Relaxed structures: Fm-3m LaS(100) on F-43m ZnS(100)

8 cells of LaS(100) on 10 of ZnS(100), with [010] along [02-1]; the film is strained by +2.4% and +2.4% in the plane and −0.8% along its normal. The learned potential PET-MAD placed the film on the substrate, for up to three pairs of terminations. DFT then relaxed up to 6 Å on each side of the interface, with the rest of the substrate held and the rest of the film rigid, and the same atoms of each slab alone.

The interface (32 La, 102 S and 70 Zn atoms), relaxed in r2SCAN+rVV10:
204
Lattice="-3.7975 11.3925 0 -11.3925 -3.7975 0 0 0 43.2" pbc="T T F"
Zn -9.499 -1.897 7.512
Zn -5.702 1.901 7.512
Zn -9.499 5.698 7.512
Zn -1.904 5.698 7.512
Zn -5.702 9.496 7.512
S -11.607 -1.897 7.712
S -7.39 -1.896 7.708
S -11.188 1.901 7.708
S -7.809 1.901 7.712
S -3.593 1.901 7.708
S -11.607 5.699 7.712
S -7.39 5.699 7.708
S -4.012 5.698 7.712
S -7.809 9.496 7.712
S -3.593 9.496 7.708
Zn -11.395 0.003 9.099
Zn -7.597 0.001 9.099
Zn -3.8 0.003 9.099
Zn -0.002 0.001 9.099
Zn -11.394 3.799 9.099
Zn -7.597 3.801 9.099
Zn -3.799 3.799 9.099
Zn -11.395 7.598 9.099
Zn -7.597 7.596 9.099
Zn -3.8 7.598 9.099
S -9.496 -0.014 10.449
S -1.901 -0.015 10.449
S -13.294 3.783 10.449
S -5.699 3.783 10.449
S -9.496 7.58 10.449
S -5.698 0.018 10.451
S -9.496 3.815 10.451
S -1.901 3.815 10.451
S -13.293 7.613 10.451
S -5.698 7.613 10.451
Zn -9.493 -1.897 11.81
Zn -5.696 -1.899 11.789
Zn -9.493 1.899 11.789
Zn -5.696 1.901 11.81
Zn -1.898 1.899 11.789
Zn -13.291 5.696 11.789
Zn -9.493 5.698 11.81
Zn -5.696 5.696 11.789
Zn -1.898 5.698 11.81
Zn -5.696 9.496 11.81
S -11.393 -1.899 13.133
S -7.595 -1.899 13.133
S -11.393 1.899 13.133
S -7.595 1.899 13.133
S -3.797 1.899 13.133
S -11.393 5.696 13.133
S -7.595 5.696 13.133
S -3.797 5.696 13.133
S -7.595 9.494 13.133
S -3.797 9.494 13.133
Zn -11.393 0 14.475
Zn -7.595 0 14.475
Zn -3.797 0 14.475
Zn 0 0 14.475
Zn -11.393 3.798 14.475
Zn -7.595 3.798 14.475
Zn -3.797 3.797 14.475
Zn -11.393 7.595 14.475
Zn -7.595 7.595 14.475
Zn -3.797 7.595 14.475
S -9.494 0 15.818
S -5.696 0 15.818
S -1.899 0 15.818
S -13.291 3.797 15.818
S -9.494 3.798 15.818
S -5.696 3.797 15.818
S -1.899 3.797 15.818
S -13.291 7.595 15.818
S -9.494 7.595 15.818
S -5.696 7.595 15.818
Zn -9.494 -1.899 17.16
Zn -5.696 -1.899 17.16
Zn -9.494 1.899 17.16
Zn -5.696 1.899 17.16
Zn -1.899 1.899 17.16
Zn -13.291 5.696 17.16
Zn -9.494 5.696 17.16
Zn -5.696 5.696 17.16
Zn -1.899 5.696 17.16
Zn -5.696 9.494 17.16
S -11.393 -1.899 18.503
S -7.595 -1.899 18.503
S -11.393 1.899 18.503
S -7.595 1.899 18.503
S -3.797 1.899 18.503
S -11.393 5.696 18.503
S -7.595 5.696 18.503
S -3.797 5.696 18.503
S -7.595 9.494 18.503
S -3.797 9.494 18.503
Zn -11.345 -0.009 19.818
Zn -3.806 -0.009 19.838
Zn -11.317 3.792 19.83
Zn -7.626 3.81 19.845
Zn -3.823 3.799 19.815
Zn -3.8 7.598 19.831
Zn -11.342 -3.782 19.86
Zn -7.576 -0.011 19.865
Zn -11.323 7.61 19.874
Zn -7.608 7.583 19.874
S -13.248 3.813 21.098
S -1.885 3.875 21.093
S -9.495 -0.07 21.204
S -5.67 -0.089 21.207
S -1.891 0.02 21.161
S -5.712 3.765 21.158
S -5.679 7.549 21.194
S -13.234 7.753 21.194
S -9.476 3.82 21.253
S -9.458 7.554 21.289
Zn -13.124 5.77 22.332
Zn -13.283 1.953 22.444
Zn -1.976 1.98 22.381
Zn -9.457 1.838 22.468
Zn -5.794 1.846 22.48
Zn -5.611 5.612 22.527
Zn -5.658 9.491 22.486
Zn -9.556 5.687 22.747
Zn -9.481 9.441 22.683
Zn -9.266 -1.83 22.781
S -3.652 9.416 23.63
S -11.551 -1.783 23.849
S -7.615 1.465 23.844
S -3.866 2.25 23.753
S -11.357 2.193 23.902
S -7.479 5.612 23.952
S -3.635 5.569 23.988
S -11.541 5.723 23.996
S -7.451 9.546 23.99
S -7.416 -1.979 24.167
Zn -12.106 0.225 24.639
Zn -3.506 0.262 24.597
Zn -14.065 7.465 24.62
Zn -8.238 3.487 24.675
Zn -5.276 7.232 24.728
La -13.449 3.95 25.485
La -6.348 -0.311 26.452
La -4.191 3.596 26.516
La -11.788 7.459 26.533
La -9.819 1.845 26.682
La -11.656 -2.318 26.845
S -12.717 0.612 26.828
La -8.124 5.462 26.842
La -6.13 9.149 26.779
S -3.258 0.627 26.874
S -8.986 8.295 26.94
S -9.052 -1.062 26.974
S -6.901 2.626 26.965
S -10.981 4.54 27.03
S -14.656 6.178 27.007
S -5.26 6.182 27.053
S -6.104 -0.246 29.561
S -4.142 3.51 29.588
S -11.803 7.361 29.64
S -11.781 -2.172 29.72
S -9.882 1.675 29.652
S -13.691 3.499 29.734
S -8.021 5.454 29.739
S -6.105 9.195 29.707
La -8.945 -1.183 29.845
La -12.724 0.684 29.832
La -3.231 0.653 29.83
La -7.011 2.604 29.825
La -10.892 4.492 29.848
La -14.635 6.357 29.828
La -5.118 6.363 29.849
La -8.979 8.317 29.844
La -11.787 -2.162 32.684
S -8.94 -1.214 32.673
La -6.091 -0.263 32.684
S -12.738 0.685 32.673
S -3.244 0.685 32.673
La -9.888 1.636 32.684
S -7.041 2.584 32.673
La -13.686 3.535 32.684
La -4.192 3.535 32.684
S -10.839 4.483 32.673
La -7.989 5.433 32.684
S -14.636 6.381 32.673
S -5.143 6.381 32.673
La -11.787 7.332 32.684
S -8.94 8.28 32.673
La -6.091 9.231 32.684
La -8.941 -1.213 35.45
La -12.738 0.685 35.45
La -3.244 0.685 35.45
La -7.042 2.584 35.45
La -10.839 4.483 35.45
La -14.637 6.382 35.45
La -5.143 6.382 35.45
La -8.941 8.28 35.45
S -11.787 -2.165 35.691
S -6.091 -0.266 35.691
S -9.888 1.633 35.691
S -13.686 3.532 35.691
S -4.192 3.532 35.691
S -7.989 5.43 35.691
S -11.787 7.329 35.691
S -6.091 9.228 35.691

The strained slab of Fm-3m LaS(100) alone (32 La and 32 S atoms), relaxed in r2SCAN+rVV10:
64
Lattice="-3.7975 11.3925 0 -11.3925 -3.7975 0 0 0 22.4" pbc="T T F"
S -8.668 -1.176 6.739
S -12.465 0.723 6.739
S -2.971 0.723 6.739
S -6.769 2.622 6.739
S -10.566 4.521 6.739
S -14.364 6.419 6.739
S -4.87 6.419 6.739
S -8.668 8.318 6.739
La -11.517 -2.123 6.979
La -5.821 -0.224 6.979
La -9.618 1.675 6.979
La -13.416 3.573 6.979
La -3.922 3.573 6.979
La -7.72 5.472 6.979
La -11.517 7.371 6.979
La -5.821 9.27 6.979
La -8.668 -1.173 9.75
La -12.466 0.726 9.75
La -2.972 0.726 9.75
La -6.769 2.624 9.75
La -10.567 4.523 9.75
La -14.364 6.422 9.75
La -4.871 6.422 9.75
La -8.668 8.321 9.75
S -11.517 -2.124 9.755
S -5.821 -0.225 9.755
S -9.619 1.674 9.755
S -13.416 3.572 9.755
S -3.922 3.572 9.755
S -7.72 5.471 9.755
S -11.517 7.37 9.755
S -5.821 9.269 9.755
S -8.669 -1.177 12.644
S -12.467 0.721 12.644
S -2.973 0.721 12.644
S -6.771 2.62 12.644
S -10.568 4.519 12.644
S -14.366 6.417 12.644
S -4.872 6.417 12.644
S -8.669 8.316 12.644
La -11.516 -2.126 12.655
La -5.82 -0.227 12.655
La -9.617 1.672 12.655
La -13.415 3.571 12.655
La -3.921 3.571 12.655
La -7.719 5.469 12.655
La -11.516 7.368 12.655
La -5.82 9.267 12.655
La -8.67 -1.177 15.421
La -12.467 0.722 15.421
La -2.974 0.722 15.421
La -6.771 2.62 15.421
La -10.569 4.519 15.421
La -14.366 6.418 15.421
La -4.872 6.418 15.421
La -8.67 8.317 15.421
S -11.516 -2.129 15.661
S -5.82 -0.23 15.661
S -9.617 1.669 15.661
S -13.415 3.568 15.661
S -3.921 3.568 15.661
S -7.719 5.466 15.661
S -11.516 7.365 15.661
S -5.82 9.264 15.661

The interface (32 La, 102 S and 70 Zn atoms), relaxed in r2SCAN+rVV10:
204
Lattice="-3.7975 11.3925 0 -11.3925 -3.7975 0 0 0 44.8" pbc="T T F"
S -11.397 -1.899 7.163
S -7.599 1.899 7.163
S -11.397 5.696 7.163
S -3.802 5.696 7.163
S -7.599 9.494 7.163
Zn -11.396 -3.345 8.772
Zn -11.395 -0.449 8.771
Zn -3.8 -0.449 8.771
Zn -7.599 0.452 8.772
Zn -7.597 3.349 8.771
Zn -11.396 4.25 8.772
Zn -3.801 4.25 8.772
Zn -11.395 7.146 8.771
Zn -3.8 7.146 8.771
Zn -7.599 8.047 8.772
S -9.5 0.003 10.036
S -5.699 0.003 10.034
S -1.905 0.003 10.036
S -13.297 3.801 10.036
S -9.496 3.8 10.034
S -5.702 3.801 10.036
S -1.901 3.8 10.034
S -13.294 7.598 10.034
S -9.5 7.598 10.036
S -5.699 7.598 10.034
Zn -9.471 -1.896 11.388
Zn -5.725 -1.896 11.39
Zn -13.268 1.902 11.388
Zn -9.522 1.902 11.39
Zn -5.673 1.902 11.388
Zn -1.927 1.902 11.39
Zn -13.32 5.699 11.39
Zn -9.471 5.699 11.388
Zn -5.725 5.699 11.39
Zn -5.673 9.497 11.388
S -11.395 -1.899 12.716
S -7.598 -1.898 12.745
S -11.395 1.899 12.745
S -7.598 1.899 12.716
S -3.8 1.899 12.745
S -11.395 5.696 12.716
S -7.598 5.697 12.745
S -3.8 5.696 12.716
S -7.598 9.494 12.716
S -3.8 9.494 12.745
Zn -11.393 0 14.071
Zn -7.595 0 14.071
Zn -3.797 0 14.071
Zn 0 0 14.071
Zn -11.393 3.798 14.071
Zn -7.595 3.798 14.071
Zn -3.797 3.797 14.071
Zn -11.393 7.595 14.071
Zn -7.595 7.595 14.071
Zn -3.797 7.595 14.071
S -9.494 0 15.413
S -5.696 0 15.413
S -1.899 0 15.413
S -13.291 3.797 15.413
S -9.494 3.798 15.413
S -5.696 3.797 15.413
S -1.899 3.797 15.413
S -13.291 7.595 15.413
S -9.494 7.595 15.413
S -5.696 7.595 15.413
Zn -9.494 -1.899 16.756
Zn -5.696 -1.899 16.756
Zn -9.494 1.899 16.756
Zn -5.696 1.899 16.756
Zn -1.899 1.899 16.756
Zn -13.291 5.696 16.756
Zn -9.494 5.696 16.756
Zn -5.696 5.696 16.756
Zn -1.899 5.696 16.756
Zn -5.696 9.494 16.756
S -11.393 -1.899 18.099
S -7.595 -1.899 18.099
S -11.393 1.899 18.099
S -7.595 1.899 18.099
S -3.797 1.899 18.099
S -11.393 5.696 18.099
S -7.595 5.696 18.099
S -3.797 5.696 18.099
S -7.595 9.494 18.099
S -3.797 9.494 18.099
Zn -11.393 0 19.441
Zn -7.595 0 19.441
Zn -3.797 0 19.441
Zn 0 0 19.441
Zn -11.393 3.798 19.441
Zn -7.595 3.798 19.441
Zn -3.797 3.797 19.441
Zn -11.393 7.595 19.441
Zn -7.595 7.595 19.441
Zn -3.797 7.595 19.441
S -1.897 0.004 20.738
S -5.707 -0.067 20.762
S -9.505 0.084 20.798
S -13.283 3.81 20.796
S -5.702 3.788 20.773
S -1.895 3.844 20.758
S -9.489 7.511 20.803
S -5.694 7.559 20.765
S -13.279 7.658 20.781
S -9.502 3.801 20.864
Zn -1.947 1.92 22.044
Zn -9.571 -1.797 22.101
Zn -5.723 1.853 22.059
Zn -13.251 5.742 22.087
Zn -5.674 5.671 22.143
Zn -9.411 9.405 22.091
Zn -5.651 9.487 22.05
Zn -1.935 5.709 22.15
Zn -9.533 1.918 22.263
Zn -9.443 5.679 22.273
S -3.831 1.855 23.349
S -11.471 -1.922 23.433
S -7.588 -1.886 23.408
S -7.52 9.548 23.431
S -3.764 9.56 23.376
S -7.557 1.937 23.523
S -3.805 5.652 23.52
S -7.511 5.649 23.607
S -11.422 5.663 23.602
S -11.474 1.929 23.654
Zn -6.853 0.011 24.447
Zn -6.838 7.642 24.417
Zn -12.241 -0.054 24.455
Zn -12.138 7.632 24.454
Zn -3.397 7.662 24.728
Zn -4.457 3.649 24.793
Zn -0.648 -0.102 24.917
Zn -3.107 0.137 24.901
Zn -12.341 3.833 24.941
Zn -6.951 3.696 25.17
S -5.245 -0.055 25.98
S -13.697 7.832 26.038
S -5.297 8.001 26.046
S -2.368 3.227 26.054
S -9.122 3.763 26.196
La -0.721 1.765 28.012
La -2.8 7.534 28.145
La -4.372 3.591 28.155
La -6.458 9.379 28.203
La -10.111 2.013 28.252
La -8.324 5.438 28.277
La -12.234 7.518 28.402
S -9.279 -0.896 28.47
La -6.37 -0.157 28.455
S -9.298 8.304 28.455
S -3.453 0.811 28.63
S -12.924 1.106 28.623
S -7.149 2.634 28.641
S -11.379 4.739 28.551
S -3.714 10.304 28.636
S -5.493 6.255 28.671
S -10.175 1.847 31.237
S -0.699 1.83 31.162
S -4.447 3.657 31.248
S -2.666 7.508 31.225
S -6.448 9.33 31.222
S -6.381 -0.135 31.345
S -8.342 5.549 31.25
S -12.163 7.515 31.299
La -9.271 -1.01 31.425
La -11.209 4.66 31.437
La -1.633 4.68 31.433
La -9.288 8.385 31.43
La -3.508 0.822 31.47
La -7.32 2.732 31.466
La -5.474 6.484 31.463
La -3.624 10.35 31.469
S -9.264 -1.059 34.279
La -6.414 -0.108 34.29
S -3.567 0.84 34.279
La -10.211 1.791 34.29
La -0.718 1.791 34.29
S -7.365 2.739 34.279
La -4.515 3.689 34.29
S -11.162 4.638 34.279
S -1.669 4.638 34.279
La -8.313 5.588 34.29
S -5.466 6.536 34.279
La -12.11 7.487 34.29
La -2.617 7.487 34.29
S -9.264 8.435 34.279
La -6.414 9.386 34.29
S -3.567 10.334 34.279
La -9.264 -1.059 37.056
La -3.568 0.84 37.056
La -7.365 2.739 37.056
La -11.163 4.638 37.056
La -1.669 4.638 37.056
La -5.466 6.536 37.056
La -9.264 8.435 37.056
La -3.568 10.334 37.056
S -6.414 -0.111 37.296
S -10.212 1.788 37.296
S -0.718 1.788 37.296
S -4.515 3.687 37.296
S -8.313 5.585 37.296
S -12.11 7.484 37.296
S -2.617 7.484 37.296
S -6.414 9.383 37.296
